Relaxed crystal structures

Mg3Ge2Se2 (R-3m), relaxed in r2SCAN+rVV10:
{"group": "R-3m", "cell": {"a": 3.928, "c": 36.558}, "sites": [["Mg", "3a", 0, 0, 0], ["Mg", "6c", 0, 0, 0.2492], ["Ge", "6c", 0, 0, 0.1791], ["Se", "6c", 0, 0, 0.3763]]}

Ba3Ge2Se2 (Amm2), relaxed in r2SCAN+rVV10:
{"group": "Amm2", "cell": {"a": 9.761, "b": 6.613, "c": 15.762}, "sites": [["Ba", "4c", 0.2524, 0, 0.147], ["Ba", "4c", 0.2282, 0, 0.4341], ["Ba", "2a", 0, 0, 0.7178], ["Ba", "2b", 0.5, 0, 0.7875], ["Ge", "4c", 0.1333, 0, 0.9214], ["Ge", "4d", 0, 0.1931, 0.0318], ["Se", "4c", 0.2999, 0, 0.6357], ["Se", "2a", 0, 0, 0.279], ["Se", "2b", 0.5, 0, 0.3051]]}

AlGe2Se (P-3m1), relaxed in r2SCAN+rVV10:
{"group": "P-3m1", "cell": {"a": 3.9, "c": 14.49}, "sites": [["Al", "2d", "1/3", "2/3", 0.3128], ["Ge", "2c", 0, 0, 0.0841], ["Ge", "2d", "1/3", "2/3", 0.144], ["Se", "2d", "1/3", "2/3", 0.6147]]}

AlGe2Se (R-3m), relaxed in r2SCAN+rVV10:
{"group": "R-3m", "cell": {"a": 3.888, "c": 43.681}, "sites": [["Al", "6c", 0, 0, 0.2292], ["Ge", "6c", 0, 0, 0.0278], ["Ge", "6c", 0, 0, 0.2854], ["Se", "6c", 0, 0, 0.1285]]}

AlGe2Se (P63/mmc), relaxed in r2SCAN+rVV10:
{"group": "P6_3/mmc", "cell": {"a": 3.893, "c": 29.032}, "sites": [["Al", "4f", "1/3", "2/3", 0.0936], ["Ge", "4e", 0, 0, 0.2078], ["Ge", "4f", "1/3", "2/3", 0.1778], ["Se", "4f", "1/3", "2/3", 0.5574]]}

Al2Ge3Se2 (R-3m), relaxed in r2SCAN+rVV10:
{"group": "R-3m", "cell": {"a": 3.883, "c": 77.24}, "sites": [["Al", "6c", 0, 0, 0.3921], ["Al", "6c", 0, 0, 0.2041], ["Ge", "6c", 0, 0, 0.0158], ["Ge", "6c", 0, 0, 0.3604], ["Ge", "6c", 0, 0, 0.1724], ["Se", "6c", 0, 0, 0.2609], ["Se", "6c", 0, 0, 0.4489]]}

AlGeSe (R-3m), relaxed in r2SCAN+rVV10:
{"group": "R-3m", "cell": {"a": 3.859, "c": 67.911}, "sites": [["Al", "6c", 0, 0, 0.2664], ["Al", "6c", 0, 0, 0.4812], ["Ge", "6c", 0, 0, 0.0179], ["Ge", "6c", 0, 0, 0.3024], ["Se", "6c", 0, 0, 0.4161], ["Se", "6c", 0, 0, 0.2015]]}
